Relaxed crystal structures

CaZn(SO4)2 (C2/m), relaxed in HSE06:
{"group": "C2/m", "cell": {"a": 8.094, "b": 5.256, "c": 7.12, "beta": 92.39}, "sites": [["Ca", "2a", 0, 0, 0], ["Zn", "2c", 0, 0, 0.5], ["S", "4i", 0.3571, 0, 0.7301], ["O", "4i", 0.2428, 0, 0.5673], ["O", "4i", 0.2752, 0, 0.9093], ["O", "8j", 0.0363, 0.2695, 0.2751]]}

CaHf(PO4)2 (C2/m), relaxed in HSE06:
{"group": "C2/m", "cell": {"a": 8.263, "b": 5.331, "c": 7.235, "beta": 89.67}, "sites": [["Ca", "2a", 0, 0, 0], ["Hf", "2c", 0, 0, 0.5], ["P", "4i", 0.3534, 0, 0.7343], ["O", "4i", 0.2361, 0, 0.5712], ["O", "4i", 0.2721, 0, 0.9192], ["O", "8j", 0.0381, 0.2624, 0.2874]]}

CaZn(SO4)2 (P-4n2), relaxed in HSE06:
{"group": "P-4n2", "cell": {"a": 7.734, "c": 5.71}, "sites": [["Ca", "2c", 0, 0.5, 0.25], ["Zn", "2a", 0, 0, 0], ["S", "4f", 0.2946, 0.2054, 0.25], ["O", "8i", 0.1123, 0.1957, 0.1589], ["O", "8i", 0.3184, 0.0843, 0.44]]}

CaHf(PO4)2 (Pnma), relaxed in HSE06:
{"group": "Pnma", "cell": {"a": 6.235, "b": 6.707, "c": 14.734}, "sites": [["Ca", "4c", 0.062, 0.25, 0.1537], ["Hf", "4c", 0.1713, 0.25, 0.6101], ["P", "4c", 0.0467, 0.25, 0.3863], ["P", "4c", 0.1266, 0.25, 0.8503], ["O", "4c", 0.1647, 0.25, 0.7482], ["O", "4c", 0.1903, 0.25, 0.3026], ["O", "4c", 0.1935, 0.25, 0.4705], ["O", "4c", 0.338, 0.25, 0.9004], ["O", "8d", 0.0219, 0.577, 0.1217], ["O", "8d", 0.1052, 0.5687, 0.6132]]}

CaTh(PO4)2 (Pnma), relaxed in HSE06:
{"group": "Pnma", "cell": {"a": 6.28, "b": 7.056, "c": 14.273}, "sites": [["Ca", "4c", 0.0964, 0.25, 0.1336], ["Th", "4c", 0.1146, 0.25, 0.6229], ["P", "4c", 0.092, 0.25, 0.374], ["P", "4c", 0.1079, 0.25, 0.8759], ["O", "4c", 0.2478, 0.25, 0.7864], ["O", "4c", 0.2434, 0.25, 0.2918], ["O", "4c", 0.2205, 0.25, 0.4659], ["O", "4c", 0.2663, 0.25, 0.957], ["O", "8d", 0.044, 0.5796, 0.1229], ["O", "8d", 0.0565, 0.5751, 0.6277]]}

CaMgW2O8 (C2/m), relaxed in HSE06:
{"group": "C2/m", "cell": {"a": 8.95, "b": 5.869, "c": 6.913, "beta": 89.93}, "sites": [["Ca", "2a", 0, 0, 0], ["Mg", "2c", 0, 0, 0.5], ["W", "4i", 0.3548, 0, 0.7339], ["O", "4i", 0.2238, 0, 0.5475], ["O", "4i", 0.2582, 0, 0.9536], ["O", "8j", 0.0318, 0.2472, 0.2757]]}

CaMgMo2O8 (C2/m), relaxed in HSE06:
{"group": "C2/m", "cell": {"a": 8.914, "b": 5.83, "c": 6.906, "beta": 90.02}, "sites": [["Ca", "2a", 0, 0, 0], ["Mg", "2c", 0, 0, 0.5], ["Mo", "4i", 0.3557, 0, 0.7335], ["O", "4i", 0.2262, 0, 0.5482], ["O", "4i", 0.2599, 0, 0.9509], ["O", "8j", 0.0311, 0.2474, 0.276]]}

CaMgW2O8 (C2/m), relaxed in HSE06:
{"group": "C2/m", "cell": {"a": 10.977, "b": 9.542, "c": 7.266, "beta": 105.96}, "sites": [["Ca", "4i", 0.2964, 0, 0.6424], ["Mg", "4g", 0.5, 0.1945, 0], ["W", "4h", 0.5, 0.2473, 0.5], ["W", "4i", 0.2286, 0, 0.0915], ["O", "8j", 0.5335, 0.1581, 0.2993], ["O", "4i", 0.3561, 0, 0.9745], ["O", "8j", 0.6357, 0.3476, 0.034], ["O", "4i", 0.3018, 0, 0.3384], ["O", "8j", 0.6311, 0.3517, 0.5988]]}

CaCdW2O8 (C2/m), relaxed in PBE0:
{"group": "C2/m", "cell": {"a": 9.184, "b": 6.016, "c": 7.19, "beta": 90.5}, "sites": [["Ca", "2a", 0, 0, 0], ["Cd", "2c", 0, 0, 0.5], ["W", "4i", 0.3541, 0, 0.7451], ["O", "4i", 0.2391, 0, 0.5495], ["O", "4i", 0.2475, 0, 0.9447], ["O", "8j", 0.0348, 0.2539, 0.254]]}

CaMgW2O8 (P-4n2), relaxed in PBE0:
{"group": "P-4n2", "cell": {"a": 8.448, "c": 6.101}, "sites": [["Ca", "2c", 0, 0.5, 0.25], ["Mg", "2a", 0, 0, 0], ["W", "4f", 0.3006, 0.1994, 0.25], ["O", "8i", 0.1025, 0.1778, 0.1494], ["O", "8i", 0.3352, 0.0654, 0.4632]]}

SrCaW2O8 (C2/m), relaxed in PBE0:
{"group": "C2/m", "cell": {"a": 9.377, "b": 6.086, "c": 7.619, "beta": 89.79}, "sites": [["Ca", "2a", 0, 0, 0], ["Sr", "2c", 0, 0, 0.5], ["W", "4i", 0.3577, 0, 0.7598], ["O", "4i", 0.2598, 0, 0.5645], ["O", "4i", 0.2402, 0, 0.9384], ["O", "8j", 0.0348, 0.2559, 0.235]]}

BaCaW2O8 (C2/m), relaxed in HSE06:
{"group": "C2/m", "cell": {"a": 9.484, "b": 6.115, "c": 7.997, "beta": 89.23}, "sites": [["Ca", "2a", 0, 0, 0], ["Ba", "2c", 0, 0, 0.5], ["W", "4i", 0.3613, 0, 0.7681], ["O", "4i", 0.2778, 0, 0.5732], ["O", "4i", 0.2348, 0, 0.9291], ["O", "8j", 0.0335, 0.2574, 0.2199]]}

SrCaW2O8 (P-1), relaxed in HSE06:
{"group": "P-1", "cell": {"a": 5.544, "b": 8.331, "c": 9.294, "alpha": 90.36, "beta": 101.14, "gamma": 89.89}, "sites": [["Sr", "2i", 0.2254, 0.4962, 0.2016], ["Ca", "2i", 0.3074, -0.0043, 0.3029], ["W", "2i", 0.1604, 0.279, 0.5774], ["W", "2i", 0.3076, 0.8066, 0.9186], ["O", "2i", 0.0766, 0.9269, 0.8176], ["O", "2i", 0.0843, 0.3694, 0.4042], ["O", "2i", 0.1062, 0.7507, 0.3434], ["O", "2i", 0.175, 0.6179, 0.949], ["O", "2i", 0.3078, 0.0933, 0.5484], ["O", "2i", 0.3692, 0.4004, 0.6948], ["O", "2i", 0.4152, 0.8857, 0.0962], ["O", "2i", 0.4495, 0.228, 0.1804]]}

CaHfTa2O8 (P2), relaxed in PBE0:
{"group": "P2", "cell": {"a": 5.215, "b": 5.774, "c": 4.937, "beta": 92.51}, "sites": [["Ca", "1a", 0, 0.767, 0], ["Hf", "1c", 0.5, 0.1432, 0], ["Ta", "1b", 0, 0.293, 0.5], ["Ta", "1d", 0.5, 0.6457, 0.5], ["O", "2e", 0.3072, 0.3536, 0.266], ["O", "2e", 0.8022, 0.5584, 0.3119], ["O", "2e", 0.8358, 0.0953, 0.2397], ["O", "2e", 0.3733, 0.8572, 0.2395]]}

CaMgW2O8 (P21/c), relaxed in PBE0:
{"group": "P2_1/n", "cell": {"a": 5.36, "b": 9.922, "c": 6.93, "beta": 90}, "sites": [["Ca", "2a", 0, 0, 0], ["Mg", "2d", 0, 0, 0.5], ["W", "4e", 0.4864, 0.1804, 0.2447], ["O", "4e", 0.7982, 0.1163, 0.2678], ["O", "4e", 0.4521, 0.3609, 0.2352], ["O", "4e", 0.359, 0.1215, 0.0296], ["O", "4e", 0.3025, 0.1154, 0.4325]]}

CaMgW2O8 (P21/c), relaxed in HSE06:
{"group": "P2_1/c", "cell": {"a": 6.979, "b": 5.339, "c": 9.881, "beta": 90.07}, "sites": [["Ca", "2a", 0, 0, 0], ["Mg", "2b", 0.5, 0, 0], ["W", "4e", 0.2596, 0.4888, 0.1812], ["O", "4e", 0.2724, 0.8027, 0.1172], ["O", "4e", 0.2752, 0.4532, 0.3619], ["O", "4e", 0.0411, 0.3554, 0.132], ["O", "4e", 0.4403, 0.3107, 0.1065]]}
